Relaxed structures: I-4 ZnAl2Te4(100) on F-43m ZnS(100)

2 cells of ZnAl2Te4(100) on 10 of ZnS(100), with [010] along [02-1]; the film is strained by +1.5% and +0.0% in the plane and −0.7% along its normal. The learned potential PET-MAD placed the film on the substrate, for up to three pairs of terminations. DFT then relaxed up to 6 Å on each side of the interface, with the rest of the substrate held and the rest of the film rigid, and the same atoms of each slab alone.

The interface (24 Al, 70 S, 48 Te and 82 Zn atoms), relaxed in r2SCAN+rVV10:
224
Lattice="-3.7975 11.3925 0 -11.3925 -3.7975 0 0 0 51.2" pbc="T T F"
S -11.397 -1.899 6.87
S -7.599 1.899 6.87
S -11.397 5.696 6.87
S -3.802 5.696 6.87
S -7.599 9.494 6.87
Zn -11.396 -3.345 8.479
Zn -11.395 -0.449 8.478
Zn -3.8 -0.449 8.478
Zn -7.599 0.452 8.479
Zn -7.597 3.349 8.478
Zn -11.396 4.25 8.479
Zn -3.801 4.25 8.479
Zn -11.395 7.146 8.478
Zn -3.8 7.146 8.478
Zn -7.599 8.047 8.479
S -9.5 0.003 9.743
S -5.699 0.003 9.741
S -1.905 0.003 9.743
S -13.297 3.801 9.743
S -9.496 3.8 9.741
S -5.702 3.801 9.743
S -1.901 3.8 9.741
S -13.294 7.598 9.741
S -9.5 7.598 9.743
S -5.699 7.598 9.741
Zn -9.471 -1.896 11.095
Zn -5.725 -1.896 11.097
Zn -13.268 1.902 11.095
Zn -9.522 1.902 11.097
Zn -5.673 1.902 11.095
Zn -1.927 1.902 11.097
Zn -13.32 5.699 11.097
Zn -9.471 5.699 11.095
Zn -5.725 5.699 11.097
Zn -5.673 9.497 11.095
S -11.395 -1.899 12.423
S -7.598 1.899 12.423
S -11.395 5.696 12.423
S -3.8 5.696 12.423
S -7.598 9.494 12.423
S -7.598 -1.898 12.452
S -11.395 1.899 12.452
S -3.8 1.899 12.452
S -7.598 5.697 12.452
S -3.8 9.494 12.452
Zn -11.393 0 13.778
Zn -7.595 0 13.778
Zn -3.797 0 13.778
Zn 0 0 13.778
Zn -11.393 3.798 13.778
Zn -7.595 3.798 13.778
Zn -3.797 3.797 13.778
Zn -11.393 7.595 13.778
Zn -7.595 7.595 13.778
Zn -3.797 7.595 13.778
S -9.494 0 15.121
S -5.696 0 15.121
S -1.899 0 15.121
S -13.291 3.797 15.121
S -9.494 3.798 15.121
S -5.696 3.797 15.121
S -1.899 3.797 15.121
S -13.291 7.595 15.121
S -9.494 7.595 15.121
S -5.696 7.595 15.121
Zn -9.494 -1.899 16.463
Zn -5.696 -1.899 16.463
Zn -9.494 1.899 16.463
Zn -5.696 1.899 16.463
Zn -1.899 1.899 16.463
Zn -13.291 5.696 16.463
Zn -9.494 5.696 16.463
Zn -5.696 5.696 16.463
Zn -1.899 5.696 16.463
Zn -5.696 9.494 16.463
S -11.393 -1.899 17.806
S -7.595 -1.899 17.806
S -11.393 1.899 17.806
S -7.595 1.899 17.806
S -3.797 1.899 17.806
S -11.393 5.696 17.806
S -7.595 5.696 17.806
S -3.797 5.696 17.806
S -7.595 9.494 17.806
S -3.797 9.494 17.806
Zn -11.393 0 19.148
Zn -7.595 0 19.148
Zn -3.797 0 19.148
Zn 0 0 19.148
Zn -11.393 3.798 19.148
Zn -7.595 3.798 19.148
Zn -3.797 3.797 19.148
Zn -11.393 7.595 19.148
Zn -7.595 7.595 19.148
Zn -3.797 7.595 19.148
S -9.491 -0.011 20.467
S -5.693 -0.029 20.516
S -1.902 -0.015 20.473
S -13.301 3.814 20.492
S -5.693 3.805 20.457
S -1.897 3.789 20.516
S -9.491 3.855 20.475
S -13.29 7.54 20.474
S -9.488 7.596 20.508
S -5.7 7.614 20.511
Zn -9.438 -1.936 21.747
Zn -9.485 1.926 21.731
Zn -1.9 1.849 21.827
Zn -5.666 1.923 21.788
Zn -5.694 5.681 21.816
Zn -1.938 5.729 21.831
Zn -13.3 5.676 21.899
Zn -9.496 5.724 21.905
Zn -9.465 9.454 21.901
Zn -5.751 9.522 21.869
S -11.312 -2.026 23.121
S -11.353 1.973 23.085
S -7.607 1.962 23.087
S -7.642 -1.993 23.185
S -3.796 1.907 23.166
S -11.406 5.683 23.225
S -7.546 5.676 23.195
S -3.834 5.702 23.195
S -3.851 9.555 23.213
S -7.583 9.534 23.294
Zn -11.586 -0.032 24.058
Zn -7.305 0.021 24.171
Zn -3.612 3.789 24.542
Zn -3.896 7.662 24.51
Zn -4.083 0.091 24.643
Zn -11.293 3.819 24.639
Zn -7.695 3.806 24.581
Zn -7.595 7.538 24.576
Zn -11.444 7.508 24.7
Zn -15.063 7.567 24.688
S -1.603 4.036 25.745
S -5.987 -0.171 25.916
S -9.461 3.457 25.933
Te -13.405 3.524 26.14
S -13.288 7.606 26.134
Te -1.976 0.502 26.203
Te -5.593 3.608 26.208
S -5.692 7.763 26.223
Te -9.443 7.661 26.264
Zn -9.334 5.289 27.293
Al -13.49 5.748 27.42
Al -5.245 5.818 27.566
Al -6.153 9.75 27.639
Zn -6.011 1.241 27.736
Al -1.553 3.038 27.734
Te -10.644 -1.425 28.925
Te -4.109 -0.023 29.132
Te -8.249 2.083 29.076
Te -11.679 4.534 29.054
Te -3.221 4.633 29.093
Te -7.322 6.116 29.103
Te -4.098 9.535 29.208
Te -10.905 8.417 29.304
Zn -13.107 2.448 30.624
Zn -11.298 -3.406 30.662
Al -5.624 -1.471 30.729
Al -9.445 0.322 30.659
Al -7.552 4.081 30.713
Al -11.166 6.374 30.796
Te -1.91 1.426 32.137
Te -5.515 3.241 32.119
Te -3.808 7.122 32.137
Te -7.414 8.937 32.119
Te -7.558 -0.641 32.273
Te -11.24 1.474 32.294
Te -9.457 5.055 32.273
Te -13.139 7.17 32.294
Al -12.254 -0.518 33.689
Al -2.759 -0.525 33.697
Zn -6.554 1.366 33.693
Al -14.153 5.178 33.689
Al -4.658 5.171 33.697
Zn -8.453 7.062 33.693
Te -10.262 -1.506 35.102
Te -8.555 2.375 35.12
Te -12.161 4.19 35.102
Te -10.454 8.071 35.12
Te -4.595 0.525 35.277
Te -2.812 4.106 35.256
Te -6.493 6.221 35.277
Te -4.71 9.802 35.256
Zn -11.301 -3.381 36.676
Al -5.609 -1.468 36.672
Al -9.405 0.424 36.68
Zn -13.2 2.316 36.676
Al -7.507 4.229 36.672
Al -11.303 6.121 36.68
Te -1.91 1.426 38.103
Te -5.515 3.241 38.085
Te -3.808 7.122 38.103
Te -7.414 8.937 38.085
Te -7.558 -0.641 38.239
Te -9.457 5.055 38.239
Te -11.24 1.474 38.261
Te -13.139 7.17 38.261
Zn -6.53 1.381 39.646
Zn -8.428 7.077 39.646
Al -12.265 -0.528 39.657
Al -2.742 -0.532 39.66
Al -14.163 5.168 39.657
Al -4.641 5.165 39.66
Te -10.213 -1.405 41.03
Te -8.585 2.269 41.046
Te -12.112 4.291 41.03
Te -10.484 7.965 41.046
Te -4.571 0.525 41.284
Te -2.803 4.126 41.252
Te -6.47 6.221 41.284
Te -4.701 9.822 41.252
Al -6.195 -1.24 42.268
Zn -12.578 2.109 42.337
Al -8.094 4.457 42.268
Zn -14.477 7.805 42.337
Al -9.476 0.438 42.85
Al -11.375 6.135 42.85
Te -7.486 -0.46 44.269
Te -9.385 5.236 44.269
Te -11.327 1.301 44.354
Te -13.226 6.997 44.354

The strained slab of I-4 ZnAl2Te4(100) alone (24 Al, 48 Te and 12 Zn atoms), relaxed in r2SCAN+rVV10:
84
Lattice="-3.7975 11.3925 0 -11.3925 -3.7975 0 0 0 32" pbc="T T F"
Te -5.679 3.319 6.823
Te -7.578 9.015 6.823
Te -1.73 1.33 6.921
Te -3.628 7.026 6.921
Al -2.802 -0.584 8.321
Al -4.701 5.113 8.321
Zn -6.168 1.906 8.831
Zn -8.067 7.602 8.831
Al -1.194 2.741 8.912
Al -3.093 8.438 8.912
Te -10.218 -1.487 9.897
Te -8.543 2.37 9.926
Te -12.117 4.209 9.897
Te -10.441 8.066 9.926
Te -4.492 0.448 10.148
Te -2.887 4.203 10.134
Te -6.39 6.144 10.147
Te -4.786 9.899 10.134
Zn -11.253 -3.358 11.534
Al -5.616 -1.475 11.514
Al -9.381 0.443 11.527
Zn -13.152 2.338 11.534
Al -7.515 4.222 11.514
Al -11.28 6.139 11.527
Te -1.899 1.425 12.948
Te -5.504 3.24 12.931
Te -3.798 7.122 12.948
Te -7.403 8.937 12.931
Te -7.548 -0.642 13.084
Te -11.23 1.474 13.106
Te -9.447 5.055 13.084
Te -13.128 7.17 13.106
Al -12.244 -0.519 14.5
Al -2.748 -0.525 14.509
Zn -6.544 1.366 14.504
Al -14.143 5.177 14.5
Al -4.647 5.171 14.509
Zn -8.442 7.062 14.504
Te -10.251 -1.506 15.914
Te -8.545 2.375 15.931
Te -12.15 4.19 15.914
Te -10.444 8.071 15.931
Te -4.584 0.524 16.089
Te -2.801 4.105 16.067
Te -6.483 6.22 16.089
Te -4.7 9.802 16.067
Zn -11.29 -3.381 17.487
Al -5.598 -1.468 17.483
Al -9.394 0.424 17.492
Zn -13.189 2.315 17.487
Al -7.497 4.228 17.483
Al -11.293 6.12 17.492
Te -1.899 1.425 18.915
Te -5.504 3.24 18.897
Te -3.798 7.122 18.915
Te -7.403 8.937 18.897
Te -7.548 -0.642 19.051
Te -11.23 1.474 19.072
Te -9.447 5.055 19.051
Te -13.128 7.17 19.072
Al -12.254 -0.529 20.469
Al -2.731 -0.532 20.472
Zn -6.519 1.381 20.457
Al -14.153 5.168 20.469
Al -4.63 5.164 20.472
Zn -8.418 7.077 20.457
Te -10.202 -1.405 21.842
Te -12.101 4.291 21.842
Te -8.575 2.268 21.858
Te -10.473 7.965 21.858
Te -4.56 0.524 22.095
Te -2.792 4.125 22.064
Te -6.459 6.221 22.095
Te -4.691 9.822 22.064
Al -6.185 -1.24 23.08
Zn -12.568 2.109 23.149
Al -8.083 4.456 23.08
Zn -14.467 7.805 23.149
Al -9.466 0.438 23.661
Al -11.364 6.134 23.661
Te -7.476 -0.461 25.08
Te -9.374 5.235 25.08
Te -11.316 1.301 25.166
Te -13.215 6.997 25.166

The interface (24 Al, 70 S, 48 Te and 82 Zn atoms), relaxed in r2SCAN+rVV10:
224
Lattice="-3.7975 11.3925 0 -11.3925 -3.7975 0 0 0 51.2" pbc="T T F"
Zn -9.499 -1.897 6.717
Zn -5.702 1.901 6.717
Zn -9.499 5.698 6.717
Zn -1.904 5.698 6.717
Zn -5.702 9.496 6.717
S -11.607 -1.897 6.917
S -7.39 -1.896 6.913
S -11.188 1.901 6.913
S -7.809 1.901 6.917
S -3.593 1.901 6.913
S -11.607 5.699 6.917
S -7.39 5.699 6.913
S -4.012 5.698 6.917
S -7.809 9.496 6.917
S -3.593 9.496 6.913
Zn -11.395 0.003 8.304
Zn -7.597 0.001 8.304
Zn -3.8 0.003 8.304
Zn -0.002 0.001 8.304
Zn -11.394 3.799 8.304
Zn -7.597 3.801 8.304
Zn -3.799 3.799 8.304
Zn -11.395 7.598 8.304
Zn -7.597 7.596 8.304
Zn -3.8 7.598 8.304
S -9.496 -0.014 9.654
S -5.698 0.018 9.656
S -1.901 -0.015 9.654
S -13.294 3.783 9.654
S -9.496 3.815 9.656
S -5.699 3.783 9.654
S -1.901 3.815 9.656
S -13.293 7.613 9.656
S -9.496 7.58 9.654
S -5.698 7.613 9.656
Zn -9.493 -1.897 11.016
Zn -5.696 -1.899 10.994
Zn -9.493 1.899 10.994
Zn -5.696 1.901 11.016
Zn -1.898 1.899 10.994
Zn -13.291 5.696 10.994
Zn -9.493 5.698 11.016
Zn -5.696 5.696 10.994
Zn -1.898 5.698 11.016
Zn -5.696 9.496 11.016
S -11.393 -1.899 12.338
S -7.595 -1.899 12.338
S -11.393 1.899 12.338
S -7.595 1.899 12.338
S -3.797 1.899 12.338
S -11.393 5.696 12.338
S -7.595 5.696 12.338
S -3.797 5.696 12.338
S -7.595 9.494 12.338
S -3.797 9.494 12.338
Zn -11.393 0 13.68
Zn -7.595 0 13.68
Zn -3.797 0 13.68
Zn 0 0 13.68
Zn -11.393 3.798 13.68
Zn -7.595 3.798 13.68
Zn -3.797 3.797 13.68
Zn -11.393 7.595 13.68
Zn -7.595 7.595 13.68
Zn -3.797 7.595 13.68
S -9.494 0 15.023
S -5.696 0 15.023
S -1.899 0 15.023
S -13.291 3.797 15.023
S -9.494 3.798 15.023
S -5.696 3.797 15.023
S -1.899 3.797 15.023
S -13.291 7.595 15.023
S -9.494 7.595 15.023
S -5.696 7.595 15.023
Zn -9.494 -1.899 16.366
Zn -5.696 -1.899 16.366
Zn -9.494 1.899 16.366
Zn -5.696 1.899 16.366
Zn -1.899 1.899 16.366
Zn -13.291 5.696 16.366
Zn -9.494 5.696 16.366
Zn -5.696 5.696 16.366
Zn -1.899 5.696 16.366
Zn -5.696 9.494 16.366
S -11.393 -1.899 17.708
S -7.595 -1.899 17.708
S -11.393 1.899 17.708
S -7.595 1.899 17.708
S -3.797 1.899 17.708
S -11.393 5.696 17.708
S -7.595 5.696 17.708
S -3.797 5.696 17.708
S -7.595 9.494 17.708
S -3.797 9.494 17.708
Zn -11.402 0.004 19.033
Zn -3.804 -0.002 19.035
Zn -0.014 -0.004 19.049
Zn -7.606 3.799 19.049
Zn -11.372 7.59 19.036
Zn -7.586 0.003 19.056
Zn -11.395 3.799 19.07
Zn -3.81 3.802 19.052
Zn -7.572 7.593 19.06
Zn -3.791 7.595 19.06
S -13.28 7.56 20.344
S -9.512 0.031 20.36
S -5.675 0.012 20.391
S -1.923 -0.018 20.39
S -13.298 3.807 20.426
S -9.487 3.817 20.407
S -5.71 3.815 20.388
S -1.899 3.812 20.38
S -9.483 7.585 20.379
S -5.677 7.573 20.425
Zn -9.493 -1.92 21.629
Zn -5.702 1.935 21.741
Zn -1.93 1.91 21.71
Zn -9.504 9.476 21.721
Zn -13.284 1.888 21.767
Zn -9.476 1.913 21.75
Zn -13.263 5.734 21.781
Zn -9.462 5.72 21.775
Zn -5.714 5.662 21.807
Zn -5.704 9.481 21.766
S -11.386 -2.126 23
S -7.644 -1.679 22.993
S -7.57 1.698 23.104
S -3.795 2.115 23.145
S -11.362 5.577 23.147
S -11.384 2.091 23.15
S -3.784 5.478 23.178
S -7.591 5.867 23.196
S -7.618 9.28 23.156
S -3.8 9.705 23.164
Zn -3.83 0.002 23.317
Zn -11.306 -0.027 23.428
Zn -3.76 7.59 23.378
Zn -7.749 3.774 23.685
Zn -11.351 7.667 23.733
Te -9.141 2.786 26.145
Te -12.872 4.872 26.212
Te -11.025 -1.159 26.335
Te -10.716 8.847 26.259
Al -10.921 3.883 27.617
Al -8.934 -1.882 27.706
Zn -7.724 2.177 28.141
Zn -9.58 7.809 28.249
Al -12.221 -0.159 28.304
Al -14.151 5.542 28.256
Te -2.487 1.877 29.247
Te -6.126 3.965 29.25
Te -4.393 7.565 29.234
Te -8.005 9.656 29.286
Te -11.783 2.068 29.448
Te -8.198 -0.002 29.474
Te -10.112 5.645 29.49
Te -13.634 7.704 29.513
Al -6.16 -0.879 30.859
Zn -0.529 1.001 30.874
Al -4.308 2.915 30.871
Al -8.051 4.807 30.861
Zn -2.446 6.705 30.876
Al -6.191 8.61 30.88
Te -10.88 -0.787 32.293
Te -9.085 2.828 32.275
Te -12.779 4.909 32.293
Te -10.984 8.525 32.275
Te -5.122 0.949 32.429
Te -7.02 6.645 32.429
Te -3.445 4.85 32.45
Te -5.344 10.546 32.45
Zn -7.129 1.952 33.849
Al -1.439 3.865 33.845
Zn -9.028 7.649 33.849
Al -3.337 9.561 33.845
Al -9.031 -1.838 33.853
Al -10.93 3.858 33.853
Te -2.44 1.879 35.258
Te -6.134 3.96 35.276
Te -4.339 7.575 35.258
Te -8.032 9.656 35.276
Te -8.192 0.103 35.434
Te -11.767 1.898 35.412
Te -10.091 5.8 35.434
Te -13.666 7.595 35.412
Al -6.185 -0.882 36.828
Zn -0.484 1.003 36.832
Al -4.284 2.909 36.837
Al -8.084 4.814 36.828
Zn -2.382 6.699 36.832
Al -6.183 8.605 36.837
Te -9.085 2.828 38.242
Te -10.984 8.525 38.242
Te -10.88 -0.787 38.259
Te -12.779 4.909 38.259
Te -5.122 0.949 38.395
Te -3.445 4.85 38.417
Te -7.02 6.645 38.395
Te -5.344 10.546 38.417
Al -9.04 -1.854 39.816
Zn -7.158 1.949 39.802
Al -10.939 3.843 39.816
Al -1.424 3.863 39.813
Zn -9.056 7.646 39.802
Al -3.323 9.559 39.813
Te -2.54 1.931 41.187
Te -6.046 3.893 41.203
Te -4.439 7.627 41.187
Te -7.945 9.589 41.203
Te -8.211 0.089 41.44
Te -11.786 1.909 41.409
Te -10.11 5.785 41.44
Te -13.685 7.605 41.409
Al -5.853 -0.348 42.424
Al -7.752 5.348 42.424
Zn -0.857 0.465 42.493
Zn -2.756 6.161 42.493
Al -4.235 2.963 43.006
Al -6.134 8.659 43.006
Te -5.288 1.05 44.425
Te -7.186 6.746 44.425
Te -3.272 4.764 44.51
Te -5.171 10.46 44.51
